Relaxed structures: Pmmn Cu3Sn(100) on Fd-3m YRh2(111)

2 cells of Cu3Sn(100) on 2 of YRh2(111), with [010] along [10-1]; the film is strained by −3.1% and −3.7% in the plane and +4.0% along its normal. The learned potential PET-MAD placed the film on the substrate, for up to three pairs of terminations. DFT then relaxed up to 6 Å on each side of the interface, with the rest of the substrate held and the rest of the film rigid, and the same atoms of each slab alone.

The interface (36 Cu, 24 Rh, 12 Sn and 12 Y atoms), relaxed in r2SCAN+rVV10:
84
Lattice="5.2905 0 0 0 9.1634 0 0 0 40.32" pbc="T T F"
Y 0.018 3.054 7.405
Y 2.663 7.636 7.405
Rh 1.309 0.745 8.791
Rh 3.999 0.751 8.8
Rh 2.653 3.078 8.794
Rh 1.353 5.332 8.8
Rh 3.954 5.326 8.791
Rh 0.008 7.659 8.794
Y 0.001 3.056 10.53
Y 2.647 7.638 10.53
Rh 2.645 1.528 10.873
Rh 0 6.109 10.873
Y 5.29 0 11.481
Y 2.645 4.582 11.481
Rh 2.645 0 13.1
Rh 1.323 2.291 13.1
Rh 3.968 2.291 13.1
Rh 0 4.582 13.1
Rh 1.323 6.873 13.1
Rh 3.968 6.873 13.1
Y 2.646 4.581 14.744
Y 0 9.147 14.736
Rh 2.644 7.657 15.22
Rh 0 3.063 15.261
Y 2.646 1.514 15.789
Y 0.001 6.08 15.835
Rh 2.647 6.072 17.319
Rh 0.002 1.473 17.378
Rh 1.34 8.344 17.421
Rh 3.956 8.344 17.415
Rh 1.317 3.76 17.466
Rh 3.976 3.759 17.468
Y 2.644 1.556 18.997
Y 0.001 5.983 19.112
Rh 2.647 4.815 19.59
Rh 5.286 9.078 19.56
Cu 5.288 2.707 19.723
Sn 2.646 7.719 19.995
Cu 1.295 0.918 21.561
Cu 3.987 0.913 21.562
Sn 2.643 3.214 21.62
Cu 1.399 5.744 21.684
Cu 3.893 5.743 21.683
Cu 0.001 7.77 21.695
Cu 2.642 0.235 23.716
Sn 5.289 4.72 23.688
Sn 5.287 0.176 23.784
Cu 1.345 2.446 23.833
Cu 3.941 2.446 23.834
Cu 2.644 4.846 23.8
Cu 1.363 7.053 23.817
Cu 3.923 7.053 23.816
Cu 1.314 0.97 26.026
Cu 3.972 0.97 26.027
Cu 5.288 3.148 26.029
Sn 2.643 3.268 26.049
Cu 1.29 5.551 25.992
Cu 3.996 5.551 25.992
Cu 5.288 7.731 26.019
Sn 2.643 7.844 26.047
Sn 5.289 0.172 28.246
Sn 5.289 4.754 28.246
Cu 2.643 0.283 28.279
Cu 1.328 2.453 28.264
Cu 3.957 2.452 28.264
Cu 2.643 4.864 28.279
Cu 1.328 7.034 28.264
Cu 3.957 7.034 28.264
Cu 1.269 0.956 30.484
Cu 4.018 0.957 30.485
Sn 2.644 3.236 30.458
Cu 5.288 3.202 30.477
Cu 1.269 5.537 30.484
Cu 4.018 5.538 30.485
Sn 2.644 7.818 30.458
Cu 5.288 7.784 30.477
Cu 2.643 0.253 32.615
Cu 1.32 2.464 32.614
Cu 3.967 2.465 32.614
Cu 2.643 4.834 32.615
Cu 1.32 7.046 32.614
Cu 3.967 7.047 32.614
Sn 5.286 0.183 32.964
Sn 5.286 4.765 32.964

The strained slab of Pmmn Cu3Sn(100) alone (36 Cu and 12 Sn atoms), relaxed in r2SCAN+rVV10:
48
Lattice="5.2905 0 0 0 9.1634 0 0 0 25.6" pbc="T T F"
Sn 2.64 3.238 6.965
Sn 2.64 7.819 6.966
Cu 1.309 0.958 7.278
Cu 3.971 0.958 7.278
Cu 5.285 3.166 7.284
Cu 1.309 5.539 7.278
Cu 3.972 5.539 7.277
Cu 5.285 7.747 7.284
Cu 2.64 0.231 9.432
Sn 5.285 0.187 9.434
Cu 1.375 2.472 9.431
Cu 3.905 2.472 9.431
Cu 2.64 4.813 9.432
Sn 5.285 4.768 9.434
Cu 1.375 7.054 9.432
Cu 3.905 7.054 9.432
Cu 1.306 0.973 11.66
Cu 3.974 0.972 11.66
Cu 5.285 3.146 11.654
Sn 2.64 3.259 11.688
Cu 1.307 5.554 11.66
Cu 3.974 5.554 11.66
Cu 5.286 7.728 11.654
Sn 2.64 7.84 11.688
Sn 5.287 0.166 13.886
Cu 2.641 0.276 13.92
Cu 1.325 2.446 13.904
Cu 3.954 2.446 13.904
Sn 5.287 4.747 13.886
Cu 2.641 4.858 13.92
Cu 1.325 7.028 13.904
Cu 3.954 7.027 13.904
Cu 1.266 0.949 16.125
Cu 4.016 0.95 16.125
Sn 2.641 3.23 16.098
Cu 5.285 3.196 16.117
Cu 1.266 5.531 16.125
Cu 4.016 5.532 16.125
Sn 2.641 7.812 16.098
Cu 5.285 7.777 16.117
Cu 2.64 0.246 18.255
Cu 1.317 2.457 18.254
Cu 3.964 2.459 18.254
Cu 2.64 4.828 18.255
Cu 1.317 7.039 18.254
Cu 3.964 7.04 18.254
Sn 5.284 0.177 18.604
Sn 5.284 4.758 18.604

The interface (36 Cu, 24 Rh, 12 Sn and 12 Y atoms), relaxed in r2SCAN+rVV10:
84
Lattice="5.2905 0 0 0 9.1634 0 0 0 38.4" pbc="T T F"
Rh 1.311 0.756 6.9
Rh 3.977 0.752 6.895
Rh 2.642 3.064 6.899
Rh 1.331 5.334 6.895
Rh 3.956 5.338 6.9
Rh 5.287 7.646 6.899
Y 5.287 3.051 8.067
Y 2.642 7.633 8.067
Rh 2.647 1.525 8.974
Rh 0.002 6.107 8.974
Y 2.644 4.578 9.418
Y 5.289 9.16 9.418
Rh 1.306 2.297 11.065
Rh 3.988 2.3 11.062
Rh 0 4.558 11.062
Rh 1.343 6.881 11.062
Rh 3.951 6.878 11.065
Rh 2.646 9.14 11.062
Y 0 0 12.699
Y 2.645 4.582 12.699
Rh 5.288 3.05 13.258
Rh 2.65 7.632 13.259
Y 2.645 1.525 13.68
Y 0.002 6.107 13.68
Rh 0.006 1.503 15.396
Rh 1.332 3.821 15.396
Rh 3.958 3.817 15.401
Rh 2.648 6.085 15.396
Rh 1.317 8.401 15.398
Rh 3.982 8.401 15.4
Y 2.653 1.521 16.907
Y 0.001 6.103 16.907
Rh 2.643 4.565 17.621
Rh 0.009 9.148 17.621
Y 5.266 3.032 17.898
Y 2.68 7.613 17.9
Cu 3.919 0.667 19.837
Cu 2.807 3.011 19.846
Cu 4.027 5.249 19.831
Cu 5.138 7.593 19.842
Sn 1.288 0.765 19.915
Sn 1.367 5.344 19.918
Cu 0.15 3.101 20.555
Cu 2.496 7.684 20.558
Sn 3.917 2.167 22.333
Cu 2.581 4.469 22.268
Sn 4.037 6.75 22.326
Cu 0.086 9.05 22.265
Cu 1.323 2.234 22.505
Cu 0.011 4.497 22.5
Cu 1.341 6.815 22.513
Cu 2.658 9.077 22.502
Cu 3.977 0.572 24.633
Cu 2.681 2.963 24.633
Cu 5.269 2.955 24.62
Cu 3.978 5.154 24.629
Cu 2.688 7.536 24.621
Cu 5.273 7.545 24.631
Sn 1.312 0.649 24.671
Sn 1.352 5.231 24.674
Sn 3.979 2.165 26.864
Cu 1.333 2.276 26.897
Cu 0.018 4.445 26.881
Cu 2.646 4.445 26.882
Sn 3.979 6.747 26.864
Cu 1.333 6.857 26.897
Cu 0.018 9.027 26.881
Cu 2.646 9.027 26.882
Sn 1.333 0.648 29.075
Cu 3.978 0.613 29.094
Cu 2.708 2.95 29.102
Cu 5.249 2.948 29.102
Sn 1.333 5.229 29.075
Cu 3.978 5.195 29.094
Cu 2.708 7.531 29.102
Cu 5.249 7.53 29.102
Cu 1.333 2.245 31.232
Cu 0.01 4.457 31.232
Cu 2.656 4.458 31.231
Cu 1.333 6.827 31.232
Cu 0.01 9.039 31.232
Cu 2.656 9.04 31.231
Sn 3.976 2.176 31.581
Sn 3.976 6.758 31.581

The interface (36 Cu, 24 Rh, 12 Sn and 12 Y atoms), relaxed in r2SCAN+rVV10:
84
Lattice="5.2905 0 0 0 9.1634 0 0 0 40.32" pbc="T T F"
Rh 0.01 0.001 7.261
Rh 2.655 4.583 7.261
Y 0 3.045 7.713
Y 2.646 7.627 7.713
Rh 1.336 0.755 9.319
Rh 3.96 0.768 9.313
Rh 2.638 3.037 9.308
Rh 1.315 5.35 9.313
Rh 3.982 5.337 9.319
Rh 5.283 7.619 9.308
Y 0 3.05 10.954
Y 2.645 7.632 10.954
Rh 2.647 1.525 11.492
Rh 0.002 6.107 11.492
Y 2.645 4.577 11.978
Y 0 9.159 11.978
Rh 2.645 0 13.649
Rh 1.323 2.291 13.649
Rh 3.968 2.291 13.649
Rh 0 4.582 13.649
Rh 1.323 6.873 13.649
Rh 3.968 6.873 13.649
Y 0.001 0.005 15.285
Y 2.646 4.57 15.262
Rh 0.001 3.042 15.798
Rh 2.647 7.664 15.796
Y 0.001 6.101 16.22
Y 2.646 1.519 16.301
Rh 2.647 6.086 17.846
Rh 0.002 1.492 17.88
Rh 1.333 3.783 17.915
Rh 3.961 3.783 17.915
Rh 3.956 8.386 17.949
Rh 1.339 8.386 17.95
Y 0.002 5.975 19.287
Y 2.65 1.617 19.471
Cu 2.647 4.752 20.098
Sn 0.008 8.818 20.438
Sn 0.013 3.857 21.534
Cu 2.658 8.553 21.633
Cu 1.327 6.319 21.777
Cu 3.979 6.312 21.779
Cu 1.25 1.443 21.948
Cu 4.061 1.446 21.946
Sn 2.656 2.566 23.853
Cu 1.281 4.817 23.927
Cu 4.033 4.817 23.929
Cu 0.011 7.025 23.936
Sn 2.656 7.109 23.92
Cu 0.011 2.438 23.971
Cu 1.299 0.202 24.054
Cu 4.016 0.202 24.051
Cu 1.365 1.735 26.175
Cu 3.95 1.734 26.174
Sn 0.012 4.023 26.197
Cu 2.657 4.126 26.156
Cu 1.354 6.303 26.181
Cu 3.961 6.303 26.18
Sn 0.012 8.591 26.238
Cu 2.657 8.697 26.21
Cu 1.326 0.24 28.431
Cu 3.987 0.239 28.431
Cu 0.012 2.409 28.447
Sn 2.658 2.52 28.413
Cu 1.326 4.821 28.431
Cu 3.987 4.821 28.431
Cu 0.012 6.991 28.447
Sn 2.658 7.101 28.413
Sn 0.013 4.037 30.625
Cu 2.657 4.071 30.644
Sn 0.013 8.619 30.625
Cu 2.657 8.653 30.644
Cu 1.387 1.735 30.652
Cu 3.928 1.736 30.651
Cu 1.387 6.317 30.652
Cu 3.928 6.318 30.651
Cu 1.336 0.227 32.781
Cu 3.979 0.228 32.781
Cu 0.012 2.439 32.782
Cu 1.336 4.808 32.781
Cu 3.979 4.809 32.781
Cu 0.012 7.021 32.782
Sn 2.655 2.509 33.131
Sn 2.655 7.09 33.131
